Relaxed point defects in LaYO4 (Cm)

Each is one defect in a periodic cell, named by the atoms that it adds and removes. Nearby atoms may have rearranged, and its site needn't be the most stable one. Unless it was free, the lattice is the bulk crystal's, which may come from another functional.

One La vacancy (La8O36Y9, charge -3), loosely relaxed in r2SCAN:
53
Lattice="5.7692 3.9813 6.3897 4.2204 -5.9719 -6.4053 4.2204 5.9719 -6.4053" pbc="T T T"
O 8.421 -0.005 -10.043
Y 7.361 1.964 -9.884
O 9.761 2.031 -8.669
O 6.386 -0.001 -8.645
O 5.301 -3.833 -7.857
O 5.29 3.831 -7.875
O 5.167 0 -7.751
O 8.569 2.03 -7.759
La 7.573 0.024 -6.453
La 4.226 -2.042 -6.402
La 10.924 2.047 -6.419
La 7.467 4.025 -6.44
O 6.53 -1.969 -5.753
O 9.833 -0.001 -5.741
O 6.488 1.984 -5.748
O 9.768 3.991 -5.731
O 6.633 5.959 -5.666
O 7.565 0.035 -3.969
O 4.287 -1.947 -3.943
O 4.272 1.954 -3.945
O 10.834 2.029 -3.925
O 7.521 3.941 -3.908
O 10.836 5.937 -3.917
Y 6.505 -1.974 -3.455
Y 3.144 -0.007 -3.481
Y 6.465 1.973 -3.467
Y 3.132 4.012 -3.488
Y 9.746 3.982 -3.459
Y 6.387 5.974 -3.484
Y 9.797 -0.028 -3.426
O 2.262 -2.035 -2.366
O 8.781 -1.972 -2.379
O 2.259 2.036 -2.366
O 5.551 0.018 -2.27
O 8.844 1.977 -2.273
O 5.541 3.929 -2.258
O 8.825 5.976 -2.287
O 7.614 -1.965 -1.45
O 4.33 0.005 -1.404
O 7.644 1.985 -1.37
O 7.621 5.96 -1.388
O 4.352 3.942 -1.342
La 6.702 -0.034 0.016
La 3.258 1.928 -0.016
La 6.646 3.963 -0.01
La 9.976 6.021 -0.032
O 8.914 3.979 0.642
O 8.834 0.154 0.74
O 5.577 1.984 0.684
O 8.832 7.817 0.728
O 6.671 3.976 2.444
O 3.3 1.999 2.479
Y 5.532 2.018 2.978

One La vacancy (La8O36Y9, charge -2, atomic moments summing to 0.9 μB), loosely relaxed in r2SCAN:
53
Lattice="5.7692 3.9813 6.3897 4.2204 -5.9719 -6.4053 4.2204 5.9719 -6.4053" pbc="T T T"
O 8.451 0.014 -10.022
Y 7.34 1.949 -9.897
O 6.376 0.001 -8.651
O 9.786 2.098 -8.654
O 5.288 -3.885 -7.857
O 5.158 -0.002 -7.768
O 8.575 2.054 -7.776
O 5.274 3.873 -7.847
La 7.572 -0.004 -6.475
La 10.922 2.021 -6.391
La 7.456 4.035 -6.424
O 6.464 -1.973 -5.772
O 9.833 0.019 -5.752
O 6.504 1.952 -5.741
O 9.773 3.983 -5.745
O 6.692 6.003 -5.628
O 4.229 -1.963 -3.967
O 7.599 -0.055 -3.938
O 4.277 1.942 -3.943
O 10.836 2.026 -3.93
O 7.511 3.932 -3.909
O 10.822 5.938 -3.92
Y 6.387 -1.962 -3.539
Y 3.112 0.001 -3.486
Y 9.838 0.021 -3.454
Y 6.468 1.956 -3.468
Y 3.157 4.022 -3.495
Y 9.734 3.983 -3.466
Y 6.412 5.986 -3.465
O 2.226 -2.031 -2.363
O 2.243 2.031 -2.373
O 5.567 -0.038 -2.271
O 8.826 1.975 -2.303
O 5.537 3.92 -2.27
O 8.813 5.975 -2.297
O 8.899 -1.974 -2.159
O 7.752 -1.964 -1.443
O 4.334 -0.006 -1.424
O 7.642 1.977 -1.385
O 4.351 3.937 -1.354
O 7.624 5.967 -1.383
La 6.665 -0.013 0.034
La 9.949 1.925 -0.044
La 3.263 1.954 -0.028
La 6.627 3.969 -0.019
La 9.966 6.016 -0.024
O 8.887 3.979 0.64
O 8.811 0.118 0.717
O 5.584 1.977 0.669
O 8.842 7.833 0.722
O 3.356 2.115 2.517
O 6.634 3.983 2.454
Y 5.586 1.971 2.957

One Y vacancy (La9O36Y8, charge -3), loosely relaxed in r2SCAN:
53
Lattice="5.7692 3.9813 6.3897 4.2204 -5.9719 -6.4053 4.2204 5.9719 -6.4053" pbc="T T T"
O 8.068 0 -10.396
Y 7.349 1.986 -9.838
O 6.353 -0.017 -8.652
O 9.66 2.154 -8.65
O 5.227 -3.941 -7.754
O 5.206 3.96 -7.754
O 5.172 -0.028 -7.712
O 8.497 2.045 -7.722
La 10.895 1.959 -6.526
La 7.544 -0.004 -6.438
La 7.549 3.978 -6.323
La 4.261 5.966 -6.298
O 6.429 -1.941 -5.751
O 9.809 -0.001 -5.759
O 6.439 1.929 -5.767
O 9.887 3.982 -5.779
O 4.184 1.936 -3.964
O 10.892 1.953 -3.976
O 7.727 3.648 -4.016
O 10.889 5.974 -3.955
O 4.187 -1.945 -3.934
O 7.577 -0.006 -3.945
Y 6.444 -1.962 -3.458
Y 9.81 -0.007 -3.459
Y 6.44 1.961 -3.483
Y 9.808 3.948 -3.483
Y 3.133 3.972 -3.462
Y 3.091 0.001 -3.433
O 2.179 -1.982 -2.253
O 5.567 0.004 -2.264
O 2.199 1.988 -2.253
O 5.43 3.808 -2.259
O 8.899 5.963 -2.265
O 8.955 -1.919 -2.175
O 8.931 1.919 -2.239
O 7.691 -1.97 -1.378
O 4.358 0 -1.376
O 7.689 1.976 -1.408
O 4.273 3.919 -1.323
O 7.769 5.949 -1.292
La 6.637 4.009 -0.126
La 9.958 5.944 -0.052
La 6.684 -0.005 -0.01
La 9.966 2.014 -0.002
La 3.331 1.981 0.09
O 2.289 -0.002 0.41
O 5.666 1.984 0.63
O 8.921 7.919 0.632
O 8.937 0.051 0.661
O 8.86 3.965 0.666
O 3.503 2.329 2.406
O 6.656 4.005 2.453
Y 5.572 2.016 2.946

One O vacancy (La9O35Y9, charge +2), loosely relaxed in r2SCAN:
53
Lattice="5.7692 3.9813 6.3897 4.2204 -5.9719 -6.4053 4.2204 5.9719 -6.4053" pbc="T T T"
O 8.604 0.013 -10.481
Y 7.364 1.98 -9.902
O 6.479 0.014 -8.718
O 9.748 2.006 -8.644
O 5.28 0.018 -7.823
O 8.553 1.971 -7.757
O 5.28 -4.113 -7.714
O 5.304 4.109 -7.698
La 7.618 3.882 -6.486
La 7.529 -0.005 -6.393
La 4.242 2.001 -6.386
La 10.863 1.963 -6.345
O 6.49 -1.999 -5.743
O 9.786 -0.013 -5.698
O 6.52 2.001 -5.724
O 9.824 3.972 -5.746
O 7.481 4.159 -4.087
O 4.224 -2.022 -3.953
O 7.486 -0.003 -3.901
O 4.23 2.013 -3.925
O 10.881 1.995 -3.914
O 10.874 5.978 -3.949
Y 6.438 -2.016 -3.477
Y 3.142 -0.009 -3.458
Y 9.769 -0.005 -3.454
Y 6.45 2.016 -3.454
Y 3.143 3.996 -3.461
Y 9.795 4.01 -3.481
Y 6.474 5.975 -3.234
O 8.79 -2.063 -2.368
O 2.203 -1.995 -2.278
O 2.193 1.98 -2.279
O 8.823 2.041 -2.329
O 5.421 -0.009 -2.243
O 5.532 3.98 -2.23
O 8.841 5.993 -2.244
O 7.661 -2.025 -1.38
O 7.655 2.014 -1.387
O 4.254 0.003 -1.289
O 4.336 4.004 -1.343
O 7.692 5.983 -1.281
La 9.826 -1.996 -0.089
La 9.985 1.986 -0.055
La 3.383 2.094 -0.09
La 6.625 0.02 -0.033
La 6.701 3.987 0.045
O 8.887 -0.008 0.621
O 5.586 2.017 0.665
O 8.973 3.98 0.666
O 8.91 7.974 0.672
O 3.244 1.818 2.303
O 6.658 3.965 2.471
Y 5.595 1.965 2.918

One O vacancy (La9O35Y9, charge -2), loosely relaxed in r2SCAN:
53
Lattice="5.7692 3.9813 6.3897 4.2204 -5.9719 -6.4053 4.2204 5.9719 -6.4053" pbc="T T T"
La 8.43 0.004 -12.778
O 8.497 -0.068 -10.327
Y 7.802 1.981 -9.6
O 9.983 1.996 -9.138
O 6.371 0.007 -8.731
O 5.19 0.055 -7.798
O 5.221 3.942 -7.809
O 5.209 -3.997 -7.746
O 8.237 1.966 -7.382
La 10.74 1.908 -6.729
La 4.223 -2.024 -6.378
La 7.457 0.077 -6.376
La 7.523 3.9 -6.378
O 9.746 -0.008 -5.758
O 9.85 3.922 -5.81
O 6.486 6.001 -5.764
O 6.494 -2.058 -5.75
O 6.273 2.023 -5.575
O 10.889 1.936 -3.992
O 4.286 -1.916 -3.919
O 7.551 0.04 -3.923
O 4.132 2.004 -3.888
O 7.64 3.956 -3.91
O 10.544 5.948 -3.931
Y 6.55 -2.069 -3.499
Y 3.16 0.018 -3.457
Y 9.803 0.02 -3.503
Y 9.856 3.862 -3.545
Y 3.092 3.989 -3.489
Y 6.58 6.044 -3.474
Y 6.407 1.991 -3.405
O 2.189 -1.995 -2.326
O 8.904 -1.975 -2.323
O 2.181 1.997 -2.251
O 8.937 1.96 -2.274
O 5.543 3.975 -2.317
O 5.56 0.006 -2.239
O 7.716 -1.965 -1.407
O 4.346 -0.033 -1.357
O 7.735 1.969 -1.379
O 4.341 4.02 -1.419
O 7.737 5.988 -1.406
La 6.719 4.106 -0.136
La 9.879 6.017 -0.053
La 3.432 1.981 -0.046
La 6.689 -0.043 0.053
O 5.777 2.046 0.513
O 8.973 3.976 0.65
O 8.875 7.991 0.625
O 8.949 -0.004 0.775
O 3.671 1.935 2.289
O 6.738 4.057 2.399
Y 5.744 2.077 2.815

One O vacancy (La9O35Y9, charge -1, atomic moments summing to 0.9 μB), loosely relaxed in r2SCAN:
53
Lattice="5.7692 3.9813 6.3897 4.2204 -5.9719 -6.4053 4.2204 5.9719 -6.4053" pbc="T T T"
La 8.448 0.007 -12.786
O 8.448 -0.032 -10.324
Y 7.498 1.976 -9.743
O 9.964 2 -8.973
O 6.364 -0.028 -8.711
O 5.236 -3.988 -7.761
O 5.179 0.036 -7.791
O 5.203 3.951 -7.795
O 8.322 1.972 -7.581
La 10.845 1.907 -6.63
La 4.222 -2.009 -6.396
La 7.502 0.046 -6.416
La 7.558 3.939 -6.408
O 9.758 -0.001 -5.754
O 9.866 3.945 -5.8
O 6.493 -2.034 -5.731
O 6.387 2.018 -5.653
O 6.493 5.985 -5.738
O 10.903 1.938 -3.997
O 4.243 -1.96 -3.921
O 7.544 0.028 -3.94
O 4.18 1.996 -3.933
O 7.651 3.984 -3.917
O 10.768 5.965 -3.872
Y 6.496 -2.001 -3.474
Y 3.156 0.019 -3.464
Y 9.792 0.011 -3.496
Y 9.874 3.864 -3.548
Y 3.119 3.975 -3.484
Y 6.44 1.994 -3.444
Y 6.521 5.979 -3.434
O 2.174 -1.965 -2.302
O 8.909 -1.965 -2.314
O 5.555 0.005 -2.269
O 2.211 1.995 -2.258
O 8.916 1.963 -2.292
O 5.539 3.97 -2.324
O 7.718 -1.962 -1.405
O 4.355 -0.016 -1.37
O 7.718 1.98 -1.393
O 4.349 4.004 -1.412
O 7.758 5.966 -1.382
La 6.714 4.081 -0.13
La 6.68 -0.013 0.01
La 3.395 1.98 -0.021
La 9.908 5.988 -0.046
O 5.705 2.032 0.581
O 8.909 7.98 0.633
O 8.934 0.003 0.724
O 8.958 3.97 0.655
O 3.553 1.925 2.399
O 6.718 4.043 2.407
Y 5.705 2.091 2.848

One interstitial La atom (La10O36Y9, charge +3), loosely relaxed in r2SCAN:
55
Lattice="5.7692 3.9813 6.3897 4.2204 -5.9719 -6.4053 4.2204 5.9719 -6.4053" pbc="T T T"
O 8.256 0.004 -10.327
Y 7.263 2.024 -9.898
O 6.355 -0.05 -8.685
O 9.697 2.014 -8.706
O 5.262 -3.984 -7.81
O 8.501 1.942 -7.827
O 5.233 -0.045 -7.688
O 5.272 4.022 -7.738
La 7.529 3.858 -6.574
La 10.909 1.982 -6.465
La 4.22 -1.986 -6.367
La 7.534 -0.011 -6.4
La 4.226 1.978 -6.41
La 4.232 5.97 -6.392
O 9.797 -0.001 -5.802
O 6.512 2.01 -5.761
O 6.491 -2.016 -5.726
O 9.842 4.009 -5.735
O 6.465 5.976 -5.632
La 8.655 5.974 -4.553
O 10.932 1.875 -4.004
O 4.267 1.986 -3.958
O 4.202 -1.998 -3.937
O 7.51 -0.008 -3.932
O 7.621 3.994 -3.918
O 10.842 5.975 -3.909
Y 6.434 -2.01 -3.48
Y 3.215 0.041 -3.483
Y 9.768 -0.003 -3.51
Y 6.478 2.003 -3.499
Y 3.134 3.892 -3.499
Y 9.999 3.647 -3.329
Y 6.041 5.986 -3.274
O 2.166 -1.944 -2.342
O 8.903 -1.906 -2.276
O 5.473 -0.003 -2.289
O 8.893 1.907 -2.288
O 2.226 1.985 -2.315
O 5.498 3.964 -2.321
O 8.876 5.972 -2.189
O 7.697 -2.026 -1.431
O 7.696 2.028 -1.428
O 4.326 4.015 -1.408
O 7.608 5.968 -1.415
O 4.336 -0.003 -1.305
La 6.809 0 -0.242
La 3.28 2.109 -0.17
La 6.686 3.986 -0.051
O 8.92 -0.006 0.634
O 8.936 3.983 0.647
O 8.944 7.958 0.627
O 5.609 1.967 0.682
O 6.73 4.096 2.415
O 3.383 1.968 2.526
Y 5.757 2.343 3.042

One interstitial La atom (La10O36Y9, charge +2, atomic moments summing to 0.9 μB), loosely relaxed in r2SCAN:
55
Lattice="5.7692 3.9813 6.3897 4.2204 -5.9719 -6.4053 4.2204 5.9719 -6.4053" pbc="T T T"
La 8.451 0.002 -12.77
O 8.244 0.056 -10.311
Y 7.234 2.034 -9.885
O 6.356 -0.002 -8.671
O 9.695 2.057 -8.656
O 5.26 -3.983 -7.798
O 8.481 1.927 -7.817
O 5.226 -0.05 -7.682
O 5.248 4.02 -7.728
La 7.544 3.829 -6.585
La 7.518 -0.061 -6.39
La 10.951 1.98 -6.425
O 9.803 0.018 -5.798
O 6.478 2.004 -5.791
O 9.916 4.021 -5.803
O 6.393 -2.017 -5.635
O 6.449 5.93 -5.59
La 8.643 5.965 -4.596
O 7.826 3.88 -4.053
O 4.258 1.945 -3.966
O 10.999 1.864 -3.981
O 4.153 -1.988 -3.902
O 7.53 -0.028 -3.91
O 10.826 5.974 -3.915
Y 3.171 0.042 -3.494
Y 9.792 -0.004 -3.511
Y 6.493 2.015 -3.537
Y 6.401 -1.993 -3.446
Y 10.046 3.635 -3.351
Y 3.256 3.894 -3.399
Y 6.03 6.065 -3.258
O 5.731 3.984 -2.609
O 2.137 -1.937 -2.339
O 8.929 -1.905 -2.265
O 5.459 -0.006 -2.282
O 8.93 1.896 -2.278
O 2.216 1.951 -2.314
O 8.859 5.953 -2.217
O 7.708 2.023 -1.454
O 7.72 -2.031 -1.424
O 7.611 5.998 -1.409
O 4.317 -0.003 -1.303
O 4.134 4.021 -1.209
La 6.814 0.004 -0.263
La 3.263 2.165 -0.164
La 6.589 3.985 -0.156
La 9.952 2.016 0.039
La 9.966 5.948 -0.021
O 8.911 0.005 0.642
O 8.872 3.985 0.628
O 5.606 1.953 0.674
O 8.987 7.966 0.662
O 6.699 4.088 2.39
O 3.383 1.977 2.539
Y 5.74 2.336 3.032

One interstitial Y atom (La9O36Y10, charge +3), loosely relaxed in r2SCAN:
55
Lattice="5.7692 3.9813 6.3897 4.2204 -5.9719 -6.4053 4.2204 5.9719 -6.4053" pbc="T T T"
O 8.283 0.01 -10.337
Y 7.234 2.013 -9.885
O 6.362 -0.045 -8.687
O 9.72 2.024 -8.693
O 5.256 -3.993 -7.813
O 8.511 1.961 -7.833
O 5.245 -0.048 -7.682
O 5.27 4.033 -7.728
La 7.534 3.888 -6.564
La 10.898 2 -6.453
La 4.22 -2.003 -6.368
La 7.548 -0.008 -6.403
O 9.817 0.001 -5.81
O 6.512 2.015 -5.757
O 6.5 -2.03 -5.72
O 9.795 4.099 -5.706
O 6.579 5.976 -5.622
Y 8.669 5.973 -4.504
O 10.921 1.897 -4.009
O 4.26 1.993 -3.974
O 4.197 -2.016 -3.941
O 7.528 -0.009 -3.947
O 7.649 4.087 -3.911
O 10.768 5.975 -3.897
Y 6.44 -2.02 -3.486
Y 3.211 0.036 -3.493
Y 9.776 -0.007 -3.511
Y 6.483 2.013 -3.508
Y 3.135 3.903 -3.501
Y 9.977 3.681 -3.322
Y 6.073 5.992 -3.258
O 2.158 -1.946 -2.341
O 8.902 -1.917 -2.27
O 5.5 -0.005 -2.34
O 8.882 1.92 -2.293
O 2.214 1.982 -2.328
O 5.51 3.96 -2.32
O 8.865 5.968 -2.232
O 7.695 -2.037 -1.425
O 4.354 -0.005 -1.365
O 7.688 2.038 -1.428
O 4.335 3.999 -1.408
O 7.618 5.97 -1.407
La 6.784 0.001 -0.255
La 3.287 2.073 -0.171
La 0.044 0.012 0.025
La 6.676 3.974 -0.044
La 9.985 5.968 -0.039
O 8.903 -0.019 0.648
O 8.932 3.979 0.633
O 8.943 7.979 0.619
O 5.556 1.876 0.702
O 6.714 4.07 2.398
O 3.416 1.883 2.52
Y 5.733 2.307 3.053

One interstitial Y atom (La9O36Y10, charge +4, atomic moments summing to 0.9 μB), loosely relaxed in r2SCAN:
55
Lattice="5.7692 3.9813 6.3897 4.2204 -5.9719 -6.4053 4.2204 5.9719 -6.4053" pbc="T T T"
O 8.259 0.002 -10.358
Y 7.218 2.011 -9.895
O 6.341 -0.039 -8.678
O 9.744 1.993 -8.701
O 8.528 1.947 -7.857
O 5.256 -3.987 -7.816
O 5.222 -0.018 -7.687
O 5.25 4.003 -7.74
La 7.542 3.879 -6.623
La 4.22 -2.005 -6.355
La 7.555 -0.009 -6.395
La 10.87 2.024 -6.419
La 4.272 1.98 -6.348
O 9.819 -0.003 -5.808
O 6.503 -2.035 -5.713
O 6.563 2.038 -5.727
O 9.789 4.088 -5.718
O 6.571 5.962 -5.643
Y 8.685 5.973 -4.571
O 10.922 1.884 -4.012
O 4.199 -2.014 -3.93
O 7.532 -0.009 -3.939
O 4.289 2.005 -3.943
O 7.689 4.137 -3.861
O 10.724 5.97 -3.843
Y 6.444 -2.013 -3.48
Y 3.219 0.04 -3.487
Y 9.776 -0.012 -3.504
Y 6.518 2.011 -3.488
Y 3.125 3.903 -3.506
Y 9.995 3.661 -3.342
Y 6.049 5.983 -3.325
O 2.137 -1.952 -2.351
O 8.893 -1.924 -2.284
O 5.497 -0.002 -2.34
O 8.884 1.92 -2.293
O 2.206 1.986 -2.337
O 5.527 3.981 -2.311
O 8.76 6.002 -2.18
O 7.696 -2.051 -1.428
O 4.359 0 -1.359
O 7.702 2.053 -1.415
O 4.338 4.004 -1.423
O 7.619 5.968 -1.424
La 6.794 -0.002 -0.28
La 3.275 2.083 -0.201
La 0.026 0.016 0.001
La 6.667 3.951 -0.012
O 8.889 -0.009 0.643
O 8.933 3.983 0.639
O 8.926 7.962 0.609
O 5.564 1.887 0.695
O 6.725 4.08 2.398
O 3.448 1.832 2.554
Y 5.748 2.323 3.033

One interstitial Y atom (La9O36Y10, charge +2, atomic moments summing to 0.9 μB), loosely relaxed in r2SCAN:
55
Lattice="5.7692 3.9813 6.3897 4.2204 -5.9719 -6.4053 4.2204 5.9719 -6.4053" pbc="T T T"
O 8.283 0.055 -10.319
Y 7.215 2.021 -9.882
O 6.362 0.004 -8.674
O 9.722 2.042 -8.66
O 5.248 -3.988 -7.8
O 8.499 1.947 -7.826
O 5.238 -0.046 -7.677
O 5.251 4.027 -7.716
La 7.551 3.869 -6.577
La 4.188 -1.979 -6.356
La 7.525 -0.058 -6.388
La 10.94 1.995 -6.421
La 4.263 5.976 -6.354
O 9.819 0.02 -5.807
O 6.492 2.024 -5.77
O 9.857 4.087 -5.775
O 6.399 -2.031 -5.63
O 6.569 5.944 -5.599
Y 8.667 5.975 -4.541
O 4.249 1.946 -3.979
O 10.981 1.892 -3.986
O 7.815 4.02 -4.029
O 4.151 -2.004 -3.907
O 7.545 -0.029 -3.923
O 10.758 5.97 -3.91
Y 6.409 -2.008 -3.452
Y 3.16 0.036 -3.503
Y 9.8 -0.005 -3.516
Y 6.484 2.022 -3.528
Y 3.256 3.9 -3.401
Y 10.02 3.675 -3.337
Y 6.082 6.032 -3.257
O 5.723 3.963 -2.591
O 2.134 -1.944 -2.335
O 8.929 -1.913 -2.254
O 5.485 -0.011 -2.334
O 2.197 1.949 -2.326
O 8.908 1.916 -2.295
O 8.857 5.963 -2.254
O 7.717 -2.045 -1.416
O 4.334 -0.006 -1.365
O 7.7 2.027 -1.449
O 7.625 5.996 -1.406
O 4.133 4.018 -1.199
La 6.794 0.001 -0.271
La 3.264 2.129 -0.165
La 6.578 3.973 -0.154
La 9.962 5.954 -0.031
O 8.906 -0.011 0.65
O 8.87 3.978 0.615
O 5.554 1.865 0.694
O 8.983 7.978 0.655
O 6.682 4.067 2.364
O 3.431 1.898 2.52
Y 5.727 2.314 3.052

One interstitial O atom (La9O37Y9, charge +2), loosely relaxed in r2SCAN:
55
Lattice="5.7692 3.9813 6.3897 4.2204 -5.9719 -6.4053 4.2204 5.9719 -6.4053" pbc="T T T"
O 8.358 0.046 -10.316
Y 7.314 2.035 -9.871
O 6.349 0.019 -8.672
O 9.715 2.033 -8.662
O 5.22 -3.995 -7.788
O 8.519 2.003 -7.781
O 5.215 3.994 -7.797
O 5.218 0.039 -7.695
La 7.523 3.988 -6.505
La 7.555 -0.01 -6.411
La 10.841 2.04 -6.372
La 4.268 1.999 -6.286
O 6.469 -2.004 -5.763
O 9.833 0.009 -5.768
O 6.534 2.001 -5.661
O 9.742 4.008 -5.666
O 6.465 5.949 -5.691
O 7.55 -0.075 -3.952
O 7.426 3.756 -3.972
O 4.191 -1.99 -3.948
O 4.225 1.95 -3.871
O 10.908 1.983 -3.94
O 10.851 5.999 -3.918
Y 6.435 -2.009 -3.471
Y 3.09 -0.017 -3.472
Y 9.787 -0.013 -3.473
Y 3.128 3.971 -3.453
Y 6.288 6.166 -3.468
Y 6.421 1.762 -3.391
Y 9.999 3.934 -3.412
O 7.789 4.538 -2.875
O 2.154 -1.964 -2.299
O 8.848 -1.986 -2.28
O 5.5 -0.083 -2.252
O 2.18 1.989 -2.287
O 8.852 1.961 -2.312
O 5.474 3.972 -2.307
O 8.915 6.283 -2.086
O 7.663 -2.005 -1.376
O 4.302 -0.016 -1.385
O 7.674 1.963 -1.397
O 4.342 4.001 -1.387
O 7.754 6.206 -1.334
La 6.688 3.989 -0.051
La 9.958 -1.98 -0.025
La 6.629 0.009 -0.001
La 3.303 1.982 -0.03
La 9.965 1.981 -0.026
O 5.584 2.025 0.631
O 8.885 0.002 0.661
O 8.917 3.997 0.661
O 8.923 7.968 0.694
O 3.303 2.006 2.444
O 6.65 3.997 2.423
Y 5.549 2.071 2.896

One interstitial O atom (La9O37Y9, charge -2), loosely relaxed in r2SCAN:
55
Lattice="5.7692 3.9813 6.3897 4.2204 -5.9719 -6.4053 4.2204 5.9719 -6.4053" pbc="T T T"
O 8.443 -0.016 -10.338
Y 7.438 1.986 -9.833
O 6.459 -0.025 -8.659
O 9.726 2.01 -8.678
O 5.209 -3.981 -7.781
O 5.229 0.005 -7.801
O 5.197 3.968 -7.831
O 8.556 2.008 -7.727
La 7.554 -0.006 -6.425
La 10.888 1.937 -6.437
La 4.27 2 -6.4
La 7.615 4.082 -6.34
O 6.487 -1.998 -5.762
O 9.922 3.845 -5.775
O 6.266 5.96 -5.846
O 9.796 -0.009 -5.738
O 6.503 2.002 -5.739
O 8.659 5.973 -4.935
O 7.568 0.004 -3.962
O 4.227 -1.962 -3.946
O 4.219 1.972 -3.934
O 10.896 1.97 -3.928
O 7.485 3.862 -3.865
O 11.051 5.979 -3.833
Y 6.617 5.963 -3.579
Y 6.443 -1.944 -3.463
Y 3.085 -0.009 -3.465
Y 9.798 0 -3.467
Y 9.74 4.102 -3.538
Y 6.451 1.952 -3.443
Y 3.139 3.987 -3.438
O 8.825 -1.991 -2.314
O 5.587 0.007 -2.291
O 8.87 1.989 -2.286
O 5.514 3.954 -2.276
O 2.249 -1.948 -2.211
O 2.215 1.972 -2.235
O 8.867 5.97 -2.216
O 4.356 0.005 -1.454
O 7.633 -1.976 -1.392
O 7.674 1.972 -1.371
O 4.325 3.954 -1.353
O 7.652 5.974 -1.366
La 9.884 -1.986 -0.056
La 6.683 4.02 -0.052
La 9.983 1.975 -0.04
La 6.535 0.008 0.088
La 3.367 1.885 0.063
O 5.676 2.134 0.615
O 8.949 3.989 0.639
O 8.901 0.026 0.665
O 8.929 7.926 0.665
O 3.236 2.103 2.521
O 6.663 3.989 2.461
Y 5.494 1.865 2.862

One interstitial O atom (La9O37Y9, charge -4), loosely relaxed in r2SCAN:
55
Lattice="5.7692 3.9813 6.3897 4.2204 -5.9719 -6.4053 4.2204 5.9719 -6.4053" pbc="T T T"
O 8.347 0.035 -10.338
Y 7.296 2.043 -9.812
O 9.684 2.249 -8.74
O 6.453 0.035 -8.646
O 5.242 -0.039 -7.756
O 8.525 2.25 -7.809
O 5.206 4.045 -7.768
O 9.742 -0.021 -7.637
O 4.959 -3.988 -7.24
La 7.749 -0.023 -6.454
La 10.781 1.844 -6.453
La 4.32 1.961 -6.493
La 7.534 4.054 -6.377
La 14.088 4.038 -6.348
O 6.506 -1.968 -5.773
O 6.657 1.996 -5.843
O 9.823 3.977 -5.742
O 6.384 5.945 -5.683
O 9.896 0.006 -5.26
O 4.476 1.878 -4.202
O 4.206 -1.942 -3.999
O 7.446 -0.024 -3.932
O 10.94 2.101 -3.884
O 7.57 4.004 -3.9
O 10.855 6.002 -3.942
Y 3.142 0.082 -3.55
Y 6.466 -1.953 -3.504
Y 6.56 1.936 -3.53
Y 3.159 3.834 -3.51
Y 9.814 3.986 -3.471
Y 6.324 5.999 -3.273
Y 10.151 -0.023 -3.141
O 2.357 1.954 -2.73
O 5.416 3.697 -2.371
O 9.079 5.985 -2.357
O 8.853 -1.997 -2.279
O 5.49 0.003 -2.272
O 8.873 1.99 -2.297
O 2.202 -1.964 -2.236
O 7.84 5.977 -1.507
O 7.654 -1.963 -1.372
O 4.28 0.003 -1.376
O 7.674 1.974 -1.385
O 4.258 3.721 -1.438
La 3.082 1.952 -0.168
La 6.536 4.088 -0.065
La 6.572 0.045 -0.004
La 9.935 1.97 0.008
O 5.486 2.008 0.62
O 8.825 4.049 0.567
O 8.877 7.858 0.618
O 8.709 0.05 0.796
O 3.269 1.986 2.482
O 6.681 3.85 2.475
Y 5.495 2.006 2.888

One interstitial O atom (La9O37Y9, charge +1, atomic moments summing to 0.9 μB), relaxed in r2SCAN:
55
Lattice="5.7692 3.9813 6.3897 4.2204 -5.9719 -6.4053 4.2204 5.9719 -6.4053" pbc="T T T"
O 8.363 0.047 -10.315
Y 7.306 2.035 -9.869
O 6.36 0.018 -8.675
O 9.72 2.041 -8.664
O 5.219 -4.004 -7.765
O 8.524 1.998 -7.779
O 5.232 3.998 -7.779
O 5.212 0.042 -7.707
La 7.531 3.987 -6.506
La 7.546 -0.009 -6.41
La 10.858 2.036 -6.367
La 14.173 3.981 -6.425
La 4.257 1.997 -6.306
O 6.463 -1.993 -5.757
O 9.817 0.018 -5.76
O 6.515 1.997 -5.687
O 9.778 4.006 -5.702
O 6.469 5.937 -5.679
O 7.49 3.701 -4.021
O 4.194 -1.987 -3.945
O 7.54 -0.056 -3.945
O 4.209 1.941 -3.889
O 10.918 1.968 -3.932
O 10.85 5.997 -3.926
Y 6.436 -1.998 -3.474
Y 3.079 -0.016 -3.473
Y 9.79 -0.022 -3.465
Y 6.398 1.799 -3.403
Y 9.993 3.929 -3.436
Y 3.154 3.958 -3.431
Y 6.305 6.143 -3.445
O 7.858 4.547 -2.94
O 2.179 -1.966 -2.301
O 8.851 -1.988 -2.281
O 8.864 1.943 -2.298
O 2.183 1.969 -2.274
O 5.464 3.999 -2.295
O 5.507 -0.07 -2.249
O 8.862 6.363 -2.05
O 7.661 -1.997 -1.377
O 4.306 -0.005 -1.376
O 7.665 1.958 -1.4
O 4.307 3.985 -1.357
O 7.691 6.185 -1.321
La 6.655 3.995 -0.072
La 6.643 0.009 0
La 3.3 1.985 -0.011
La 9.965 1.988 -0.027
O 5.583 2.019 0.63
O 8.9 3.992 0.646
O 8.894 0.004 0.66
O 8.933 7.967 0.705
O 3.294 2.018 2.447
O 6.639 3.993 2.426
Y 5.558 2.064 2.903
